Relaxed crystal structures

Ag2CdSiO4 (I-4), relaxed in r2SCAN:
{"group": "I-4", "cell": {"a": 5.837, "c": 6.243}, "sites": [["Ag", "2a", 0, 0, 0], ["Ag", "2c", 0, 0.5, 0.25], ["Cd", "2b", 0, 0, 0.5], ["Si", "2d", 0, 0.5, 0.75], ["O", "8g", 0.1512, 0.3277, 0.5978]]}

K3BiCd2O6 (C2/m), relaxed in r2SCAN:
{"group": "C2/m", "cell": {"a": 5.889, "b": 10.199, "c": 6.398, "beta": 107.76}, "sites": [["K", "2a", 0, 0, 0], ["K", "4g", 0, 0.3244, 0], ["Bi", "2d", 0, 0.5, 0.5], ["Cd", "4h", 0, 0.166, 0.5], ["O", "4i", 0.2609, 0, 0.6949], ["O", "8j", 0.2172, 0.3472, 0.6915]]}
